Relaxed structures: P3m1 CuScS2(11-20) on I-42d CuAlS2(110)

3 cells of CuScS2(11-20) on 3 of CuAlS2(110), with [1-100] along [1-11]; the film is strained by +1.6% and −0.6% in the plane and −0.2% along its normal. The learned potential PET-MAD placed the film on the substrate, for up to three pairs of terminations. DFT then relaxed up to 6 Å on each side of the interface, with the rest of the substrate held and the rest of the film rigid, and the same atoms of each slab alone.

The interface (30 Al, 66 Cu, 132 S and 36 Sc atoms), relaxed in r2SCAN+rVV10:
264
Lattice="6.4192 0 0 0.1767 18.2177 0 0 0 53.76" pbc="T T F"
S 5.421 5.329 7.048
S 3.34 11.401 7.048
S 1.259 17.474 7.048
S 3.221 2.352 7.421
S 1.14 8.424 7.421
S 5.478 14.497 7.421
Cu 2.865 0.174 7.959
Al 5.089 3.421 7.97
Cu 0.784 6.247 7.959
Al 3.008 9.493 7.97
Cu 5.122 12.319 7.959
Al 0.927 15.566 7.97
Cu 4.534 5.835 9.069
Cu 2.453 11.908 9.069
Cu 0.372 17.98 9.069
S 0.036 2.184 9.23
S 4.375 8.257 9.23
S 2.294 14.329 9.23
Al 2.129 3.019 9.251
S 2.254 5.283 9.321
Al 6.468 9.092 9.251
S 0.174 11.355 9.321
Al 4.387 15.164 9.251
S 4.512 17.428 9.321
Al 3.233 0.011 11.117
S 3.211 2.269 11.116
Cu 5.379 3.022 11.076
S 5.436 5.323 11.146
Al 1.153 6.083 11.117
S 1.13 8.342 11.116
Cu 3.298 9.095 11.076
S 3.356 11.396 11.146
Al 5.491 12.156 11.117
S 5.468 14.414 11.116
Cu 1.218 15.167 11.076
S 1.275 17.468 11.146
Al 0 0 12.989
S 6.427 2.257 13.013
Cu 2.169 3.036 12.989
S 2.205 5.334 12.964
Al 4.338 6.073 12.989
S 4.346 8.33 13.013
Cu 0.088 9.109 12.989
S 0.125 11.406 12.964
Al 2.257 12.145 12.989
S 2.265 14.402 13.013
Cu 4.427 15.181 12.989
S 4.463 17.479 12.964
S 5.387 5.293 14.83
S 3.306 11.366 14.83
S 1.225 17.439 14.83
Cu 3.21 0 14.855
S 3.246 2.297 14.879
Al 5.379 3.036 14.855
Cu 1.129 6.073 14.855
S 1.165 8.37 14.879
Al 3.298 9.109 14.855
Cu 5.467 12.145 14.855
S 5.503 14.442 14.879
Al 1.217 15.181 14.855
Cu 0 0 16.72
S 0.036 2.297 16.696
Al 2.169 3.036 16.72
S 2.177 5.293 16.745
Cu 4.338 6.073 16.72
S 4.375 8.37 16.696
Al 0.088 9.109 16.72
S 6.515 11.366 16.745
Cu 2.257 12.145 16.72
S 2.294 14.442 16.696
Al 4.427 15.181 16.72
S 4.434 17.439 16.745
Al 3.21 0 18.586
S 3.217 2.257 18.562
Cu 5.379 3.036 18.586
S 5.415 5.334 18.611
Al 1.129 6.073 18.586
S 1.137 8.33 18.562
Cu 3.298 9.109 18.586
S 3.334 11.406 18.611
Al 5.467 12.145 18.586
S 5.475 14.402 18.562
Cu 1.217 15.181 18.586
S 1.253 17.479 18.611
Cu 2.02 3.015 20.382
S 2.177 5.316 20.424
Al 4.299 6.082 20.405
S 4.382 8.316 20.448
S 0.226 11.42 20.419
S 4.404 17.435 20.436
S 6.267 2.224 20.504
Cu 0.128 9.122 20.469
Al 2.341 12.176 20.461
S 2.363 14.44 20.479
Al 6.535 18.182 20.456
Cu 4.562 15.127 20.558
S 3.698 11.288 22.051
Cu 3.022 0.032 22.181
Al 4.99 3.05 22.203
S 5.376 5.276 22.2
Cu 1.138 6.075 22.335
Al 3.335 9.087 22.288
S 2.87 2.3 22.406
S 1.194 8.371 22.371
S 5.735 14.39 22.404
Al 1.421 15.187 22.39
S 1.041 17.441 22.384
Cu 5.904 12.1 22.525
Cu 2.785 11.918 23.925
Cu 5.838 0.01 24.002
Cu 4.331 5.979 24.044
S 5.915 2.336 24.088
S 2.723 14.26 24.058
S 3.914 17.296 24.122
Al 1.666 3.138 24.195
S 2.09 5.322 24.25
S 4.444 8.368 24.153
Al 0.228 9.204 24.255
Al 4.796 15.224 24.275
S 0.617 11.391 24.362
S 4.099 11.586 25.873
S 6.378 14.425 26.02
Cu 5.129 3.18 26.063
S 5.156 5.422 26.14
Cu 3.778 9.412 26.065
S 1.725 2.088 26.174
S 0.975 8.246 26.152
Sc 2.039 12.943 26.19
Sc 3.521 0.344 26.346
Sc 2.951 6.594 26.289
S 6.026 17.704 26.289
Cu 5.212 15.924 27.329
Sc 5.416 12.629 27.659
Cu 1.726 9.418 27.941
S 3.582 14.463 27.93
Cu 1.35 15.389 27.896
S 4.356 2.286 27.988
Sc 6.121 6.8 27.978
S 3.999 8.351 28.017
Sc 0.052 0.871 28.121
Cu 2.158 3.195 28.116
S 1.848 5.419 28.144
S 1.337 11.631 28.139
S 2.293 17.52 28.137
Cu 4.953 15.392 29.804
Sc 3.006 0.767 29.949
S 0.927 2.408 29.898
Cu 5.146 3.24 29.94
S 5.057 5.507 29.907
Sc 2.911 6.905 29.915
S 0.777 8.45 29.87
Cu 5.033 9.338 29.851
S 4.852 11.604 29.881
Sc 2.733 13.016 29.887
S 5.333 17.655 29.88
S 0.699 14.568 29.956
Sc 6.061 0.826 31.747
S 3.937 2.395 31.745
Cu 1.792 3.271 31.746
S 1.828 5.534 31.746
Sc 6.12 6.899 31.747
S 3.996 8.468 31.745
Cu 1.851 9.344 31.746
S 1.887 11.607 31.746
Sc 6.178 12.971 31.747
S 4.055 14.54 31.745
Cu 1.909 15.416 31.746
S 1.946 17.679 31.746
Sc 2.851 0.826 33.604
S 0.728 2.395 33.603
Cu 5.001 3.271 33.603
S 5.038 5.534 33.604
Sc 2.91 6.899 33.604
S 0.787 8.468 33.603
Cu 5.06 9.344 33.603
S 5.096 11.607 33.604
Sc 2.969 12.971 33.604
S 0.845 14.54 33.603
Cu 5.119 15.416 33.603
S 5.155 17.679 33.604
Sc 6.061 0.826 35.462
S 3.937 2.395 35.461
Cu 1.792 3.271 35.461
S 1.828 5.534 35.461
Sc 6.12 6.899 35.462
S 3.996 8.468 35.461
Cu 1.851 9.344 35.461
S 1.887 11.607 35.461
Sc 6.178 12.971 35.462
S 4.055 14.54 35.461
Cu 1.909 15.416 35.461
S 1.946 17.679 35.461
Sc 2.851 0.826 37.32
S 0.728 2.395 37.318
Cu 5.001 3.271 37.319
S 5.038 5.534 37.319
Sc 2.91 6.899 37.32
S 0.787 8.468 37.318
Cu 5.06 9.344 37.319
S 5.096 11.607 37.319
Sc 2.969 12.971 37.32
S 0.846 14.54 37.318
Cu 5.119 15.416 37.319
S 5.155 17.679 37.319
Sc 6.061 0.826 39.178
S 3.937 2.395 39.176
Cu 1.792 3.271 39.177
S 1.828 5.534 39.177
Sc 6.12 6.899 39.178
S 3.996 8.468 39.176
Cu 1.851 9.344 39.177
S 1.887 11.607 39.177
Sc 6.178 12.971 39.178
S 4.055 14.54 39.176
Cu 1.909 15.416 39.177
S 1.946 17.679 39.177
Sc 2.851 0.826 41.035
S 0.728 2.395 41.034
Cu 5.001 3.271 41.034
S 5.038 5.534 41.035
Sc 2.91 6.899 41.035
S 0.787 8.468 41.034
Cu 5.06 9.344 41.034
S 5.096 11.607 41.035
Sc 2.969 12.971 41.035
S 0.846 14.54 41.034
Cu 5.119 15.416 41.034
S 5.155 17.679 41.035
Sc 6.057 0.832 42.823
Sc 6.116 6.905 42.823
Sc 6.175 12.977 42.823
S 3.933 2.373 42.874
Cu 1.815 3.303 42.873
S 1.837 5.559 42.896
S 3.991 8.445 42.874
Cu 1.874 9.376 42.873
S 1.896 11.631 42.896
S 4.05 14.518 42.874
Cu 1.933 15.448 42.873
S 1.954 17.704 42.896
S 5.002 5.487 44.665
S 5.061 11.559 44.665
S 5.12 17.632 44.665
S 0.741 2.435 44.754
Cu 4.936 3.223 44.805
S 0.8 8.507 44.754
Cu 4.995 9.295 44.805
S 0.859 14.58 44.754
Cu 5.054 15.368 44.805
Sc 2.812 0.795 44.915
Sc 2.871 6.868 44.915
Sc 2.93 12.94 44.915
Cu 2.278 3.567 46.052
Cu 2.337 9.639 46.052
Cu 2.396 15.712 46.052
Sc 6.033 0.835 46.29
Sc 6.092 6.908 46.29
Sc 6.151 12.98 46.29
S 4.017 2.26 46.666
S 1.679 5.592 46.724
S 4.076 8.333 46.666
S 1.738 11.664 46.724
S 4.135 14.405 46.666
S 1.796 17.737 46.724

The strained slab of P3m1 CuScS2(11-20) alone (36 Cu, 72 S and 36 Sc atoms), relaxed in r2SCAN+rVV10:
144
Lattice="6.4192 0 0 0.1767 18.2177 0 0 0 34.56" pbc="T T F"
S 0.798 2.243 7.005
S 4.883 5.566 6.962
S 0.857 8.315 7.005
S 4.942 11.638 6.962
S 0.916 14.388 7.005
S 5 17.711 6.962
Sc 2.818 0.826 7.381
Sc 2.877 6.899 7.381
Sc 2.936 12.971 7.381
Cu 5.49 3.532 7.609
Cu 5.549 9.605 7.609
Cu 5.609 15.678 7.609
Sc 6.016 0.775 8.771
Cu 1.729 3.208 8.849
Sc 6.075 6.847 8.771
Cu 1.788 9.28 8.849
Sc 6.135 12.92 8.771
Cu 1.848 15.353 8.849
S 3.947 2.415 8.918
S 4.006 8.487 8.918
S 4.065 14.56 8.918
S 1.799 5.468 9.004
S 1.859 11.54 9.004
S 1.917 17.613 9.004
S 0.723 2.357 10.788
Cu 5.022 3.276 10.8
S 5.043 5.533 10.776
S 0.781 8.429 10.788
Cu 5.081 9.348 10.8
S 5.102 11.605 10.776
S 0.84 14.502 10.788
Cu 5.14 15.421 10.8
S 5.161 17.678 10.776
Sc 2.851 0.823 10.852
Sc 2.91 6.896 10.852
Sc 2.969 12.968 10.852
Sc 6.058 0.806 12.636
S 3.935 2.376 12.634
Cu 1.789 3.251 12.635
S 1.825 5.514 12.635
Sc 6.117 6.879 12.636
S 3.994 8.448 12.634
Cu 1.848 9.324 12.635
S 1.884 11.587 12.635
Sc 6.176 12.952 12.636
S 4.052 14.521 12.634
Cu 1.907 15.397 12.635
S 1.943 17.66 12.635
Sc 2.849 0.806 14.493
S 0.725 2.376 14.492
Cu 4.999 3.251 14.492
S 5.035 5.514 14.493
Sc 2.907 6.879 14.493
S 0.784 8.448 14.492
Cu 5.058 9.324 14.492
S 5.094 11.587 14.493
Sc 2.966 12.952 14.493
S 0.843 14.521 14.492
Cu 5.116 15.397 14.492
S 5.153 17.66 14.493
S 3.935 2.376 16.349
S 3.994 8.448 16.349
S 4.052 14.521 16.349
Sc 6.058 0.806 16.351
Cu 1.789 3.251 16.35
S 1.825 5.514 16.35
Sc 6.117 6.879 16.351
Cu 1.848 9.324 16.35
S 1.884 11.587 16.35
Sc 6.176 12.952 16.351
Cu 1.907 15.397 16.35
S 1.943 17.66 16.35
Sc 2.849 0.806 18.209
S 0.725 2.376 18.207
Cu 4.999 3.251 18.208
S 5.035 5.514 18.208
Sc 2.907 6.879 18.209
S 0.784 8.448 18.207
Cu 5.058 9.324 18.208
S 5.094 11.587 18.208
Sc 2.966 12.952 18.209
S 0.843 14.521 18.207
Cu 5.116 15.397 18.208
S 5.153 17.66 18.208
Sc 6.058 0.806 20.067
S 3.935 2.376 20.065
Cu 1.789 3.251 20.066
S 1.825 5.514 20.066
Sc 6.117 6.879 20.067
S 3.994 8.448 20.065
Cu 1.848 9.324 20.066
S 1.884 11.587 20.066
Sc 6.176 12.952 20.067
S 4.052 14.521 20.065
Cu 1.907 15.397 20.066
S 1.943 17.66 20.066
Sc 2.849 0.806 21.924
S 0.725 2.376 21.923
Cu 4.999 3.251 21.923
S 5.035 5.514 21.923
Sc 2.908 6.879 21.924
S 0.784 8.448 21.923
Cu 5.058 9.324 21.923
S 5.094 11.587 21.923
Sc 2.966 12.952 21.924
S 0.843 14.521 21.923
Cu 5.116 15.397 21.923
S 5.153 17.66 21.923
Sc 6.055 0.813 23.712
Sc 6.114 6.885 23.712
Sc 6.172 12.958 23.712
S 3.93 2.353 23.763
Cu 1.812 3.284 23.762
S 1.834 5.539 23.785
S 3.989 8.426 23.763
Cu 1.871 9.356 23.762
S 1.893 11.612 23.785
S 4.048 14.498 23.763
Cu 1.93 15.429 23.762
S 1.952 17.684 23.785
S 0.739 2.415 25.643
S 5 5.467 25.554
S 0.797 8.488 25.643
S 5.059 11.54 25.554
S 0.856 14.56 25.643
S 5.117 17.613 25.554
Cu 4.933 3.203 25.694
Cu 4.992 9.275 25.694
Cu 5.051 15.348 25.694
Sc 2.809 0.775 25.804
Sc 2.868 6.848 25.804
Sc 2.927 12.921 25.804
Cu 2.276 3.547 26.941
Cu 2.334 9.62 26.941
Cu 2.393 15.692 26.941
Sc 6.03 0.816 27.179
Sc 6.089 6.888 27.179
Sc 6.148 12.961 27.179
S 4.015 2.241 27.554
S 1.676 5.572 27.613
S 4.074 8.313 27.554
S 1.735 11.645 27.613
S 4.133 14.386 27.554
S 1.794 17.717 27.613
